Relaxed crystal structures

Ti3Al (P63/mmc), relaxed in r2SCAN+rVV10:
{"group": "P6_3/mmc", "cell": {"a": 5.734, "c": 4.621}, "sites": [["Ti", "6h", 0.8299, 0.6598, 0.25], ["Al", "2c", "1/3", "2/3", 0.25]]}

Rb2Bi3 (Fmmm), relaxed in r2SCAN+rVV10:
{"group": "Fmmm", "cell": {"a": 8.996, "b": 11.58, "c": 16.214}, "sites": [["Rb", "8f", 0.25, 0.25, 0.25], ["Rb", "8h", 0, 0.2227, 0], ["Bi", "8i", 0, 0, 0.1807], ["Bi", "16n", 0.208, 0, 0.4084]]}

Rb2Bi3 (Immm), relaxed in r2SCAN+rVV10:
{"group": "Immm", "cell": {"a": 11.496, "b": 7.05, "c": 5.061}, "sites": [["Rb", "4f", 0.2148, 0.5, 0], ["Bi", "2a", 0, 0, 0], ["Bi", "4h", 0, 0.2843, 0.5]]}

Rb2Bi3 (Immm), relaxed in r2SCAN:
{"group": "Immm", "cell": {"a": 11.673, "b": 7.084, "c": 5.099}, "sites": [["Rb", "4f", 0.2148, 0.5, 0], ["Bi", "2a", 0, 0, 0], ["Bi", "4h", 0, 0.2842, 0.5]]}

Sc4Mg3 (I4/mmm), relaxed in r2SCAN+rVV10:
{"group": "I4/mmm", "cell": {"a": 3.266, "c": 31.127}, "sites": [["Sc", "4e", 0, 0, 0.1435], ["Sc", "4e", 0, 0, 0.4281], ["Mg", "2a", 0, 0, 0], ["Mg", "4e", 0, 0, 0.2837]]}

Sc4Mg3 (I4/mmm), relaxed in r2SCAN+rVV10:
{"group": "I4/mmm", "cell": {"a": 3.502, "c": 26.777}, "sites": [["Mg", "2a", 0, 0, 0], ["Mg", "4e", 0, 0, 0.1404], ["Sc", "4e", 0, 0, 0.2887], ["Sc", "4e", 0, 0, 0.4294]]}

Sc4Mg3 (I4/mmm), relaxed in PBEsol:
{"group": "I4/mmm", "cell": {"a": 3.212, "c": 31.445}, "sites": [["Sc", "4e", 0, 0, 0.1429], ["Sc", "4e", 0, 0, 0.428], ["Mg", "2a", 0, 0, 0], ["Mg", "4e", 0, 0, 0.2847]]}

Nb5Al (Cmmm), relaxed in r2SCAN+rVV10:
{"group": "Cmmm", "cell": {"a": 4.491, "b": 13.65, "c": 3.43}, "sites": [["Nb", "2a", 0, 0, 0], ["Nb", "4i", 0, 0.33, 0], ["Nb", "4j", 0, 0.16, 0.5], ["Al", "2c", 0.5, 0, 0.5]]}

Nb3Al (Pm-3n), relaxed in r2SCAN+rVV10:
{"group": "Pm-3n", "cell": {"a": 5.172}, "sites": [["Al", "2a", 0, 0, 0], ["Nb", "6c", 0.25, 0, 0.5]]}

V8N (P42/mnm), relaxed in r2SCAN+rVV10:
{"group": "P4_2/mnm", "cell": {"a": 8.658, "c": 2.952}, "sites": [["V", "4f", 0.157, 0.157, 0], ["V", "4f", 0.3875, 0.3875, 0], ["V", "8i", 0.1148, 0.6269, 0], ["N", "2a", 0, 0, 0]]}
